Relaxed structures from a DFT study of the ligand transfer F* + Hhfac → hfac* + HF, which hands hfac to a top In atom (originally bonded to 3 O and 3 F) on fluorinated bixbyite In2O3(111), with 3.4 F per nm²

They can include metastable forms and reference structures, such as a clean host or a free molecule. Learned potentials proposed many of the starting structures, and made any amorphous part.

A slab (C5F18H2In48O68), relaxed in r2SCAN+rVV10 with the first 43 atoms held:
141
Lattice="14.3236 0 0 -7.1618 12.4046 0 0 0 27.5" pbc="T T F"
F 4.151 0.143 6.001
F 12.12 3.526 6
F 5.206 8.733 6
F -0.077 6.39 6.285
F 1.662 9.144 6.285
F -1.592 9.274 6.285
O 3.451 6.006 6.653
O -3.689 6.41 6.653
O 0.23 12.391 6.653
O 8.844 3.03 6.839
O 5.36 3.228 6.839
O 7.274 6.145 6.839
O 10.521 0.148 6.889
O 2.026 3.216 6.889
O 8.93 9.039 6.889
In -1.907 5.341 7.19
In 3.485 8.084 7.189
In -1.586 11.382 7.19
In 3.672 1.929 7.34
In 7.034 1.99 7.258
In 10.812 2.217 7.339
In 9.079 5.097 7.258
In 5.366 5.315 7.258
In 6.993 8.256 7.339
In -0.003 8.269 7.433
In 1.715 5.209 7.535
In -3.512 8.311 7.535
In 1.789 11.287 7.535
In 0.351 2.24 7.654
In -5.401 10.977 7.653
In 5.042 11.591 7.654
O 1.878 0.639 7.798
O 12.827 1.309 7.797
O 6.772 10.455 7.797
O -0.246 4.362 8.107
O 3.502 10.012 8.106
O -3.265 10.432 8.107
O 5.278 0.785 8.201
O 11.001 4.179 8.202
O 5.2 7.438 8.201
O -1.668 7.31 8.318
O 1.661 7.307 8.317
O -0.001 10.191 8.318
O 7.309 2.25 9.329
O 5.443 4.944 9.331
O 8.716 5.21 9.328
O 10.554 1.845 9.533
O 3.481 2.34 9.539
O 7.443 8.219 9.534
O 1.936 4.872 9.708
O -3.912 8.29 9.708
O 1.97 11.646 9.705
O 0.293 2.02 9.833
O -5.56 11.136 9.835
O 5.261 11.649 9.833
In 2.058 0.868 10.15
In 5.421 1.291 10.208
In 12.538 1.352 10.153
In 10.494 4.052 10.208
In 5.56 7.064 10.209
In 6.88 10.184 10.155
In 0 4.139 10.311
In -3.581 10.329 10.313
In 3.573 10.338 10.311
In 7.157 4.136 10.37
In 8.758 1.207 10.458
In 3.821 4.214 10.474
In 1.779 6.923 10.47
In 8.895 6.983 10.462
In -2.063 7.396 10.475
In 0.271 10.491 10.469
O -0.296 6.247 10.787
O 1.892 9.029 10.787
O -1.605 9.537 10.791
O -1.928 3.395 10.929
O 5.179 9.039 10.932
O -3.261 12.371 10.923
O 6.88 0.05 11.121
O 10.836 5.933 11.125
O 3.757 6.42 11.128
O 5.6 3.04 11.391
O 8.884 3.328 11.379
O 6.992 6.035 11.379
O 1.668 0.968 12.301
O 12.656 0.96 12.296
O 7.164 10.481 12.297
O 9.131 0.848 12.457
O 0.256 3.929 12.51
O 3.335 4.07 12.481
O 9.021 7.485 12.459
O -3.887 10.219 12.528
O 3.627 10.665 12.514
O 1.484 6.983 12.815
O -1.877 7.624 12.811
O 0.378 10.219 12.83
In -0.349 6.033 12.976
In 2.109 9.091 12.973
In -1.762 9.686 12.983
In -1.704 3.063 13.097
In 5.362 9.401 13.099
In -3.663 12.357 13.076
In 14.322 0.001 13.166
In 7.343 0.014 13.308
In 3.497 6.054 13.319
In 10.643 6.346 13.321
In 10.848 0.188 13.44
In 1.891 2.927 13.457
In 8.961 2.959 13.46
In 5.249 3.172 13.476
In 7.278 6.288 13.46
In 8.744 9.295 13.452
O -2.021 5.056 13.747
O 3.789 8.132 13.748
O -1.775 11.645 13.726
O 7.061 2.109 13.889
O 8.957 5.053 13.87
O 5.461 5.247 13.872
O 3.673 1.839 14.024
O 10.893 2.262 14.003
O 6.919 8.309 14.011
F 0.056 1.891 14.322
F -5.584 11.404 14.338
F 5.497 11.515 14.326
F 2.119 4.796 14.604
F -4.16 8.102 14.644
F 1.975 11.941 14.644
F -1.494 9.325 15.54
F -0.086 10.853 16.187
F 5.147 3.064 16.285
O -3.569 10.794 16.323
H -4.226 11.565 16.425
C -1.267 10.306 16.464
C -2.386 11.328 16.476
C 5.005 0.246 16.705
O 2.694 0.702 16.675
H 6.007 0.637 16.785
C 3.862 1.097 16.758
F 3.04 3.325 16.753
C 4.107 2.593 17.021
F -1.184 9.692 17.644
F 4.439 2.77 18.31

A slab (C5F18H2In48O68), relaxed in r2SCAN+rVV10 with the first 43 atoms held:
141
Lattice="14.3236 0 0 -7.1618 12.4046 0 0 0 27.5" pbc="T T F"
F 4.151 0.143 6.001
F 12.12 3.526 6
F 5.206 8.733 6
F -0.077 6.39 6.285
F 1.662 9.144 6.285
F -1.592 9.274 6.285
O 3.451 6.006 6.653
O -3.689 6.41 6.653
O 0.23 12.391 6.653
O 8.844 3.03 6.839
O 5.36 3.228 6.839
O 7.274 6.145 6.839
O 10.521 0.148 6.889
O 2.026 3.216 6.889
O 8.93 9.039 6.889
In -1.907 5.341 7.19
In 3.485 8.084 7.189
In -1.586 11.382 7.19
In 3.672 1.929 7.34
In 7.034 1.99 7.258
In 10.812 2.217 7.339
In 9.079 5.097 7.258
In 5.366 5.315 7.258
In 6.993 8.256 7.339
In -0.003 8.269 7.433
In 1.715 5.209 7.535
In -3.512 8.311 7.535
In 1.789 11.287 7.535
In 0.351 2.24 7.654
In -5.401 10.977 7.653
In 5.042 11.591 7.654
O 1.878 0.639 7.798
O 12.827 1.309 7.797
O 6.772 10.455 7.797
O -0.246 4.362 8.107
O 3.502 10.012 8.106
O -3.265 10.432 8.107
O 5.278 0.785 8.201
O 11.001 4.179 8.202
O 5.2 7.438 8.201
O -1.668 7.31 8.318
O 1.661 7.307 8.317
O -0.001 10.191 8.318
O 7.312 2.245 9.329
O 5.448 4.946 9.328
O 8.718 5.209 9.33
O 10.554 1.845 9.537
O 3.481 2.34 9.533
O 7.444 8.217 9.534
O 1.934 4.872 9.707
O -3.912 8.29 9.706
O 1.97 11.645 9.709
O 0.293 2.021 9.833
O -5.56 11.137 9.832
O 5.26 11.649 9.834
In 2.063 0.867 10.148
In 5.421 1.286 10.209
In 12.539 1.352 10.154
In 10.496 4.051 10.21
In 5.56 7.064 10.208
In 6.88 10.182 10.151
In 0 4.138 10.312
In -3.581 10.331 10.312
In 3.572 10.337 10.312
In 7.159 4.134 10.369
In 8.758 1.206 10.467
In 3.823 4.215 10.463
In 1.781 6.921 10.471
In 8.897 6.983 10.464
In -2.063 7.396 10.472
In 0.272 10.489 10.471
O -0.296 6.248 10.79
O 1.892 9.024 10.791
O -1.604 9.533 10.789
O -1.925 3.395 10.933
O 5.177 9.04 10.931
O -3.258 12.371 10.93
O 6.879 0.046 11.127
O 10.84 5.935 11.125
O 3.758 6.422 11.126
O 5.596 3.043 11.378
O 8.886 3.324 11.381
O 6.992 6.034 11.377
O 1.669 0.97 12.288
O 12.653 0.96 12.3
O 7.169 10.473 12.289
O 9.122 0.849 12.472
O 0.257 3.928 12.521
O 3.329 4.075 12.463
O 9.025 7.483 12.462
O -3.888 10.215 12.514
O 3.619 10.662 12.519
O 1.486 6.968 12.828
O -1.875 7.629 12.826
O 0.378 10.211 12.832
In -0.355 6.034 12.977
In 2.108 9.081 12.976
In -1.766 9.69 12.975
In -1.696 3.064 13.101
In 5.361 9.393 13.098
In -3.662 12.348 13.099
In -7.151 12.4 13.143
In 7.324 0.011 13.322
In 3.499 6.044 13.324
In 10.64 6.345 13.323
In 10.837 0.183 13.439
In 1.9 2.922 13.445
In 8.741 9.297 13.445
In 8.944 2.959 13.467
In 5.235 3.164 13.46
In 7.273 6.283 13.458
O -2.027 5.057 13.737
O 3.791 8.123 13.745
O -1.778 11.623 13.75
O 7.042 2.11 13.865
O 8.951 5.054 13.857
O 5.459 5.234 13.873
O 3.666 1.839 14.008
O 10.895 2.265 14
O 6.918 8.303 14.003
F 0.067 1.867 14.327
F -5.556 11.414 14.316
F 5.509 11.49 14.285
F 2.184 4.748 14.641
F -4.141 8.139 14.64
F 1.94 11.938 14.658
F 9.147 2.575 16.195
F 10.513 4.263 16.327
F 3.984 10.319 16.392
C 11.476 2.113 16.645
O 12.596 2.633 16.613
F 6.135 10.142 16.617
H 10.252 0.285 16.712
C 11.249 0.703 16.71
H 13.515 1.334 16.714
O 13.581 0.328 16.824
C 10.267 3.054 16.801
C 5.188 12.304 16.822
C 5.058 10.802 17.035
F 9.976 3.157 18.108
F 4.898 10.547 18.344

A slab (C5F18H2In48O68), relaxed in r2SCAN+rVV10 with the first 43 atoms held:
141
Lattice="14.3236 0 0 -7.1618 12.4046 0 0 0 27.5" pbc="T T F"
F 4.151 0.143 6.001
F 12.12 3.526 6
F 5.206 8.733 6
F -0.077 6.39 6.285
F 1.662 9.144 6.285
F -1.592 9.274 6.285
O 3.451 6.006 6.653
O -3.689 6.41 6.653
O 0.23 12.391 6.653
O 8.844 3.03 6.839
O 5.36 3.228 6.839
O 7.274 6.145 6.839
O 10.521 0.148 6.889
O 2.026 3.216 6.889
O 8.93 9.039 6.889
In -1.907 5.341 7.19
In 3.485 8.084 7.189
In -1.586 11.382 7.19
In 3.672 1.929 7.34
In 7.034 1.99 7.258
In 10.812 2.217 7.339
In 9.079 5.097 7.258
In 5.366 5.315 7.258
In 6.993 8.256 7.339
In -0.003 8.269 7.433
In 1.715 5.209 7.535
In -3.512 8.311 7.535
In 1.789 11.287 7.535
In 0.351 2.24 7.654
In -5.401 10.977 7.653
In 5.042 11.591 7.654
O 1.878 0.639 7.798
O 12.827 1.309 7.797
O 6.772 10.455 7.797
O -0.246 4.362 8.107
O 3.502 10.012 8.106
O -3.265 10.432 8.107
O 5.278 0.785 8.201
O 11.001 4.179 8.202
O 5.2 7.438 8.201
O -1.668 7.31 8.318
O 1.661 7.307 8.317
O -0.001 10.191 8.318
O 7.309 2.247 9.328
O 5.447 4.948 9.33
O 8.72 5.215 9.33
O 10.555 1.844 9.535
O 3.48 2.34 9.536
O 7.444 8.22 9.539
O 1.937 4.873 9.707
O -3.913 8.288 9.709
O 1.967 11.645 9.705
O 0.292 2.02 9.833
O -5.561 11.138 9.833
O 5.262 11.649 9.834
In 2.06 0.868 10.152
In 5.419 1.288 10.208
In 12.538 1.35 10.157
In 10.497 4.052 10.21
In 5.564 7.065 10.208
In 6.883 10.186 10.158
In 0.002 4.136 10.312
In -3.583 10.331 10.312
In 3.57 10.339 10.309
In 7.16 4.136 10.366
In 8.755 1.206 10.46
In 3.824 4.216 10.467
In 1.784 6.921 10.469
In 8.896 6.985 10.472
In -2.059 7.397 10.471
In 0.27 10.489 10.471
O -0.292 6.246 10.785
O 1.892 9.024 10.787
O -1.607 9.535 10.787
O -1.926 3.393 10.935
O 5.179 9.042 10.929
O -3.261 12.372 10.93
O 6.875 0.046 11.125
O 10.84 5.936 11.128
O 3.762 6.427 11.13
O 5.598 3.044 11.379
O 8.885 3.326 11.373
O 6.994 6.033 11.381
O 12.652 0.949 12.304
O 1.665 0.97 12.294
O 7.174 10.479 12.305
O 9.116 0.847 12.461
O 0.26 3.93 12.514
O 3.331 4.081 12.468
O 9.017 7.476 12.48
O -3.89 10.213 12.514
O 3.615 10.665 12.508
O 1.493 6.97 12.827
O -1.86 7.622 12.81
O 0.372 10.206 12.824
In -0.346 6.028 12.972
In 2.106 9.086 12.974
In -1.77 9.684 12.975
In -1.702 3.056 13.104
In 5.354 9.402 13.085
In -3.659 12.352 13.095
In 0.005 0.002 13.164
In 7.325 0.01 13.319
In 3.504 6.051 13.325
In 10.654 6.34 13.32
In 10.829 0.187 13.44
In 1.9 2.924 13.446
In 8.956 2.957 13.455
In 5.24 3.166 13.461
In 7.284 6.274 13.464
In 8.755 9.291 13.467
O -1.779 11.622 13.749
O -2.014 5.053 13.75
O 3.789 8.135 13.762
O 7.051 2.115 13.873
O 8.969 5.046 13.862
O 5.465 5.237 13.877
O 3.67 1.842 14.005
O 10.886 2.26 13.992
O 6.904 8.307 14.004
F 0.052 1.887 14.317
F -5.533 11.425 14.317
F 5.482 11.463 14.302
F 2.178 4.755 14.642
F -4.061 8.144 14.606
F 1.939 11.915 14.63
F 8.011 6.897 16.154
F 12.014 0.761 16.446
O 8.25 9.545 16.412
H 8.106 10.557 16.445
F 5.894 6.989 16.625
C 7.082 9.027 16.699
O 7.156 11.777 16.674
C 7.085 7.521 16.899
C 5.961 9.767 16.939
C 6.092 11.184 16.886
F 3.716 11.368 16.858
H 5.018 9.289 17.151
C 4.839 12.036 17.158
F 7.374 7.259 18.184
F 4.794 12.362 18.459

A slab (C5F17HIn48O68), relaxed in r2SCAN+rVV10 with the first 43 atoms held:
139
Lattice="14.3236 0 0 -7.1618 12.4046 0 0 0 27.5" pbc="T T F"
F 4.151 0.143 6.001
F 12.12 3.526 6
F 5.206 8.733 6
F -0.077 6.39 6.285
F 1.662 9.144 6.285
F -1.592 9.274 6.285
O 3.451 6.006 6.653
O -3.689 6.41 6.653
O 0.23 12.391 6.653
O 8.844 3.03 6.839
O 5.36 3.228 6.839
O 7.274 6.145 6.839
O 10.521 0.148 6.889
O 2.026 3.216 6.889
O 8.93 9.039 6.889
In -1.907 5.341 7.19
In 3.485 8.084 7.189
In -1.586 11.382 7.19
In 3.672 1.929 7.34
In 7.034 1.99 7.258
In 10.812 2.217 7.339
In 9.079 5.097 7.258
In 5.366 5.315 7.258
In 6.993 8.256 7.339
In -0.003 8.269 7.433
In 1.715 5.209 7.535
In -3.512 8.311 7.535
In 1.789 11.287 7.535
In 0.351 2.24 7.654
In -5.401 10.977 7.653
In 5.042 11.591 7.654
O 1.878 0.639 7.798
O 12.827 1.309 7.797
O 6.772 10.455 7.797
O -0.246 4.362 8.107
O 3.502 10.012 8.106
O -3.265 10.432 8.107
O 5.278 0.785 8.201
O 11.001 4.179 8.202
O 5.2 7.438 8.201
O -1.668 7.31 8.318
O 1.661 7.307 8.317
O -0.001 10.191 8.318
O 7.33 2.224 9.338
O 5.451 4.94 9.326
O 8.724 5.174 9.341
O 3.476 2.356 9.53
O 7.455 8.201 9.527
O 10.547 1.829 9.573
O 1.933 4.891 9.707
O -3.917 8.276 9.703
O 1.963 11.652 9.726
O 0.297 2.027 9.83
O -5.554 11.14 9.82
O 5.274 11.653 9.826
In 2.061 0.87 10.139
In 6.891 10.175 10.138
In 5.398 1.318 10.187
In 12.55 1.346 10.16
In 10.488 4.019 10.214
In 5.572 7.06 10.206
In 0.005 4.154 10.304
In -3.584 10.332 10.3
In 3.583 10.343 10.318
In 7.157 4.11 10.362
In 3.815 4.236 10.465
In 1.785 6.951 10.485
In 8.901 6.963 10.462
In -2.071 7.387 10.469
In 0.27 10.472 10.471
In 8.767 1.176 10.556
O -0.293 6.262 10.79
O 1.906 9.047 10.816
O -1.621 9.532 10.766
O -1.913 3.395 10.913
O 5.197 9.037 10.915
O -3.259 12.381 10.931
O 6.858 0.075 11.083
O 10.836 5.904 11.127
O 3.765 6.428 11.116
O 5.585 3.05 11.387
O 8.872 3.241 11.4
O 7 6.011 11.377
O 1.66 0.987 12.274
O 12.675 0.955 12.317
O 7.221 10.465 12.256
O 0.261 3.957 12.506
O 3.317 4.106 12.47
O 9.032 7.459 12.462
O -3.899 10.209 12.49
O 3.681 10.715 12.474
O 9.047 0.693 12.688
O 1.491 7.023 12.818
O -1.887 7.626 12.804
O 0.301 10.258 12.755
In -0.333 6.067 12.982
In 2.102 9.179 13.038
In -1.8 9.681 12.959
In -1.686 3.099 13.074
In 5.384 9.409 13.08
In -7.133 12.39 13.139
In -3.719 12.359 13.092
In 7.109 0.061 13.207
In 3.488 6.095 13.314
In 10.649 6.334 13.322
In 8.749 9.286 13.423
In 10.932 0.187 13.495
In 1.883 2.947 13.45
In 8.913 2.968 13.49
In 5.188 3.211 13.46
In 7.269 6.291 13.457
O 3.809 8.157 13.721
O 10.866 2.338 13.832
O -1.996 5.085 13.764
O -1.867 11.616 13.78
O 6.991 2.133 13.879
O 8.94 5.055 13.881
O 5.445 5.267 13.881
O 3.644 1.857 14.004
O 6.934 8.308 14.001
F 0.075 1.894 14.312
F -5.518 11.435 14.31
F 5.647 11.369 14.279
F 2.154 4.789 14.632
F -4.117 8.15 14.624
O 2.215 10.758 14.751
F 1.115 8.428 15.471
O 11.052 0.358 15.702
F -0.273 9.988 16.046
C 2.009 10.569 15.986
C 0.956 9.496 16.298
C 3.506 12.299 16.79
C 2.583 11.265 17.031
F 0.983 9.051 17.545
F 12.612 0.702 17.867
C 11.289 0.611 18.006
H 2.336 11.005 18.048
F 10.789 1.854 18.093
F 3.871 12.388 19.163
